Relaxed structures from a DFT study of these cases:
- a single Co adatom on bare monoclinic HfO2(-111)
- a 2-atom Co cluster on bare monoclinic HfO2(-111)
- a 3-atom Co cluster on bare monoclinic HfO2(-111)
- a 4-atom Co cluster on bare monoclinic HfO2(-111)
- a 5-atom Co cluster on bare monoclinic HfO2(-111)
- a 6-atom Co cluster on bare monoclinic HfO2(-111)

They can include metastable forms and reference structures, such as a clean host or a free molecule. Learned potentials proposed many of the starting structures, and made any amorphous part.

A slab (Co6Hf36O72, net moment 10 μB), relaxed in rev-vdW-DF2 with the first 36 atoms held:
114
Lattice="11.8704 0 0 -4.9449 11.0328 0 0 0 27.3" pbc="T T F"
O 7.924 3.174 2
O 2.319 6.852 2
O -3.286 10.529 2
O 10.59 0.416 2.448
O 4.985 4.093 2.448
O -0.62 7.771 2.448
O 4.385 0.5 2.553
O -1.22 4.177 2.553
O 5.045 7.855 2.553
O 8.164 0.628 2.949
Hf 9.442 2.306 2.904
O 2.559 4.306 2.949
Hf 3.837 5.984 2.904
O -3.046 7.983 2.949
Hf -1.768 9.662 2.904
O 1.771 1.988 3.136
O 8.036 5.665 3.136
O 2.431 9.343 3.136
Hf 3.79 2.556 3.16
Hf -1.815 6.234 3.16
Hf 4.451 9.911 3.16
Hf 6.25 0.095 3.445
Hf 0.579 0.316 3.425
Hf 0.645 3.772 3.445
Hf 6.844 3.994 3.425
Hf 6.91 7.45 3.445
Hf 1.239 7.671 3.425
O 5.826 2.098 3.943
O 0.221 5.776 3.943
O 6.486 9.454 3.943
O -0.571 2.208 4.154
O 5.695 5.886 4.154
O 0.09 9.564 4.154
O 8.513 3.06 4.492
O 2.908 6.738 4.492
O -2.697 10.416 4.492
O 3.717 2.892 5.126
O 4.392 10.246 5.147
O -1.879 6.55 5.153
O 6.636 0.156 5.517
O 1.021 3.866 5.506
O 7.306 7.53 5.513
O 6.492 3.951 5.739
O 0.893 7.621 5.746
O 0.228 0.251 5.756
Hf 6.146 9.377 6.041
Hf 5.486 2.032 6.067
Hf -0.128 5.695 6.051
O 4.869 7.783 6.201
O 4.224 0.414 6.266
Hf -0.274 2.24 6.314
O -1.383 4.102 6.278
Hf 5.977 5.916 6.293
Hf 0.375 9.594 6.308
Hf 8.527 3.497 6.529
Hf 2.929 7.213 6.496
Hf -2.677 10.879 6.516
O 9.661 1.658 6.576
O 4.028 5.375 6.599
O -1.584 9.013 6.554
Hf 8.369 0.104 6.785
Hf 2.765 3.752 6.755
Hf -2.832 7.425 6.772
O 1.763 1.83 7.066
O 8.032 5.492 7.091
O 2.426 9.194 7.104
O 7.246 1.927 7.26
O 1.601 5.604 7.317
O -3.991 9.252 7.334
O 4.457 2.933 7.591
O -1.062 6.592 7.7
O 5.187 10.207 7.675
O 6.031 6.447 8.32
O -0.291 2.606 8.359
O 0.335 9.851 8.381
O 3.195 7.261 8.649
O 8.843 3.56 8.72
O -2.36 10.9 8.657
O 8.03 0.007 8.877
O 2.383 3.663 8.886
O -3.162 7.315 8.892
O 5.533 1.398 9.338
O 6.352 3.827 9.347
Hf 7.718 5.408 9.317
Hf 2.113 9.117 9.332
Hf 1.372 1.748 9.399
Hf 1.963 5.687 9.373
Hf -3.581 9.32 9.397
Hf 7.495 2.011 9.509
Hf 4.369 3.203 9.642
O 0.257 0.035 9.728
Hf -1.125 6.928 9.691
Hf 5.169 10.48 9.65
O 0.902 7.489 9.849
O 0.036 5.146 9.855
Hf 5.033 7.101 9.905
Hf -0.567 10.857 9.901
Hf -1.194 3.441 10.004
O 6.406 8.72 9.965
O 9.709 1.395 10.249
O 3.801 5.316 10.262
O -1.725 8.942 10.324
O 3.244 1.625 10.437
O 3.936 8.974 10.382
O -2.372 5.463 10.559
O 0.381 2.602 10.861
O 6.478 6.048 10.875
O 1.151 10.171 10.888
Co 6.357 4.136 11.437
Co 6.693 0.688 11.784
Co 8.767 1.987 11.78
Co 8.667 4.184 11.835
Co 5.249 2.249 12.199
Co 7.206 2.812 13.098

A slab (Co6Hf36O72, net moment 10 μB), relaxed in PBEsol with the first 36 atoms held:
114
Lattice="11.8704 0 0 -4.9449 11.0328 0 0 0 27.3" pbc="T T F"
O 7.924 3.174 2
O 2.319 6.852 2
O -3.286 10.529 2
O 10.59 0.416 2.448
O 4.985 4.093 2.448
O -0.62 7.771 2.448
O 4.385 0.5 2.553
O -1.22 4.177 2.553
O 5.045 7.855 2.553
O 8.164 0.628 2.949
Hf 9.442 2.306 2.904
O 2.559 4.306 2.949
Hf 3.837 5.984 2.904
O -3.046 7.983 2.949
Hf -1.768 9.662 2.904
O 1.771 1.988 3.136
O 8.036 5.665 3.136
O 2.431 9.343 3.136
Hf 3.79 2.556 3.16
Hf -1.815 6.234 3.16
Hf 4.451 9.911 3.16
Hf 6.25 0.095 3.445
Hf 0.579 0.316 3.425
Hf 0.645 3.772 3.445
Hf 6.844 3.994 3.425
Hf 6.91 7.45 3.445
Hf 1.239 7.671 3.425
O 5.826 2.098 3.943
O 0.221 5.776 3.943
O 6.486 9.454 3.943
O -0.571 2.208 4.154
O 5.695 5.886 4.154
O 0.09 9.564 4.154
O 8.513 3.06 4.492
O 2.908 6.738 4.492
O -2.697 10.416 4.492
O 3.734 2.888 5.138
O -1.868 6.572 5.134
O 4.387 10.259 5.103
O 6.618 0.188 5.492
O 1.038 3.858 5.499
O 7.298 7.517 5.501
O 0.227 0.273 5.726
O 6.5 3.952 5.725
O 0.892 7.609 5.737
Hf 5.471 2.016 6.027
Hf -0.121 5.699 6.018
Hf 6.155 9.381 6.038
O 4.219 0.425 6.243
O -1.395 4.105 6.165
O 4.883 7.768 6.209
Hf -0.285 2.241 6.271
Hf 5.984 5.924 6.281
Hf 0.384 9.596 6.292
Hf 8.539 3.548 6.472
Hf 2.936 7.214 6.495
Hf -2.687 10.855 6.518
O 9.643 1.696 6.607
O 4.035 5.345 6.567
O -1.551 9.023 6.562
Hf 8.365 0.08 6.706
Hf 2.775 3.76 6.745
Hf -2.84 7.477 6.768
O 1.773 1.827 7.049
O 2.428 9.189 7.027
O 8.032 5.526 7.066
O -3.975 9.28 7.247
O 7.213 1.946 7.263
O 1.627 5.586 7.299
O 5.081 10.228 7.538
O -1.08 6.534 7.634
O 4.527 2.9 7.661
O -0.205 2.828 8.264
O 5.991 6.287 8.331
O 0.403 9.986 8.315
O 8.807 3.609 8.606
O 3.258 7.246 8.633
O -2.349 10.928 8.662
O 7.964 0.016 8.82
O -3.161 7.384 8.844
O 2.454 3.649 8.859
O 0.082 0.192 9.167
Hf 1.468 1.744 9.258
Hf 7.561 2.042 9.298
Hf 7.742 5.462 9.271
Hf 2.034 5.662 9.34
Hf 2.06 9.124 9.354
O 6.204 8.822 9.465
Hf -3.687 9.421 9.501
Hf 5.013 10.676 9.527
Hf 4.477 3.243 9.636
Hf -1.08 6.818 9.594
O 6.492 3.838 9.718
O 0.936 7.407 9.658
O 5.657 1.499 9.827
Hf -1.213 3.45 9.833
O 0.16 5.067 9.921
Hf 5.036 7.153 9.869
Hf -0.508 10.812 9.947
O -1.424 8.785 10.13
O 9.407 1.671 10.165
O 3.902 5.276 10.249
O -2.304 5.306 10.305
O 3.956 9.029 10.393
O 3.239 1.756 10.501
O 0.198 2.358 10.799
O 6.767 6.428 10.842
O 1.067 9.978 10.796
Co 0.105 0.43 11.2
Co 5.945 9.304 11.463
Co 2.366 0.383 11.678
Co 7.603 7.854 11.712
Co -2.344 9.207 11.692
Co -4.114 9.972 12.73

A slab (Co6Hf36O72, net moment 10 μB), relaxed in rev-vdW-DF2 with the first 36 atoms held:
114
Lattice="11.8704 0 0 -4.9449 11.0328 0 0 0 27.3" pbc="T T F"
O 7.924 3.174 2
O 2.319 6.852 2
O -3.286 10.529 2
O 10.59 0.416 2.448
O 4.985 4.093 2.448
O -0.62 7.771 2.448
O 4.385 0.5 2.553
O -1.22 4.177 2.553
O 5.045 7.855 2.553
O 8.164 0.628 2.949
Hf 9.442 2.306 2.904
O 2.559 4.306 2.949
Hf 3.837 5.984 2.904
O -3.046 7.983 2.949
Hf -1.768 9.662 2.904
O 1.771 1.988 3.136
O 8.036 5.665 3.136
O 2.431 9.343 3.136
Hf 3.79 2.556 3.16
Hf -1.815 6.234 3.16
Hf 4.451 9.911 3.16
Hf 6.25 0.095 3.445
Hf 0.579 0.316 3.425
Hf 0.645 3.772 3.445
Hf 6.844 3.994 3.425
Hf 6.91 7.45 3.445
Hf 1.239 7.671 3.425
O 5.826 2.098 3.943
O 0.221 5.776 3.943
O 6.486 9.454 3.943
O -0.571 2.208 4.154
O 5.695 5.886 4.154
O 0.09 9.564 4.154
O 8.513 3.06 4.492
O 2.908 6.738 4.492
O -2.697 10.416 4.492
O -1.872 6.577 5.149
O 4.385 10.262 5.119
O 3.73 2.889 5.152
O 6.625 0.19 5.506
O 1.043 3.859 5.513
O 7.303 7.519 5.515
O 0.226 0.271 5.748
O 6.497 3.949 5.745
O 0.887 7.607 5.758
Hf 5.473 2.019 6.049
Hf -0.121 5.702 6.038
Hf 6.156 9.384 6.062
O -1.397 4.104 6.184
O 4.881 7.768 6.228
O 4.215 0.426 6.264
Hf -0.285 2.243 6.295
Hf 5.982 5.924 6.303
Hf 0.384 9.598 6.317
Hf 8.536 3.542 6.493
Hf 2.932 7.209 6.515
Hf -2.69 10.85 6.54
O 9.643 1.69 6.63
O 4.032 5.34 6.585
O -1.553 9.018 6.587
Hf 8.367 0.069 6.739
Hf 2.773 3.752 6.773
Hf -2.846 7.468 6.797
O 1.771 1.824 7.083
O 8.03 5.523 7.095
O 2.428 9.186 7.055
O 7.208 1.939 7.304
O 1.617 5.58 7.337
O -3.981 9.276 7.292
O 5.088 10.213 7.586
O 4.536 2.9 7.702
O -1.082 6.521 7.678
O -0.215 2.819 8.308
O 5.975 6.27 8.371
O 0.398 9.991 8.354
O 8.812 3.604 8.641
O 3.258 7.239 8.664
O -2.347 10.931 8.709
O 7.972 0.008 8.87
O 2.454 3.648 8.901
O -3.17 7.377 8.891
O 0.086 0.184 9.237
Hf 1.466 1.743 9.311
Hf 7.736 5.459 9.326
Hf 7.565 2.035 9.352
Hf 2.027 5.658 9.392
Hf 2.055 9.124 9.41
O 6.212 8.81 9.546
Hf -1.09 6.817 9.646
Hf -3.672 9.409 9.572
Hf 5.022 10.658 9.594
Hf 4.478 3.244 9.692
O 0.926 7.409 9.712
O 6.494 3.835 9.782
O 5.658 1.491 9.874
Hf -1.217 3.444 9.898
Hf 5.027 7.146 9.924
O 0.155 5.063 9.982
Hf -0.519 10.816 10.003
O 9.407 1.665 10.242
O -1.459 8.794 10.181
O 3.891 5.276 10.325
O -2.316 5.303 10.38
O 3.937 9.009 10.458
O 3.238 1.76 10.565
O 0.215 2.367 10.864
O 6.76 6.426 10.903
O 1.058 9.97 10.863
Co 0.113 0.427 11.317
Co 5.924 9.316 11.602
Co 2.39 0.391 11.795
Co 7.61 7.848 11.818
Co -2.323 9.184 11.817
Co -4.101 9.969 12.879
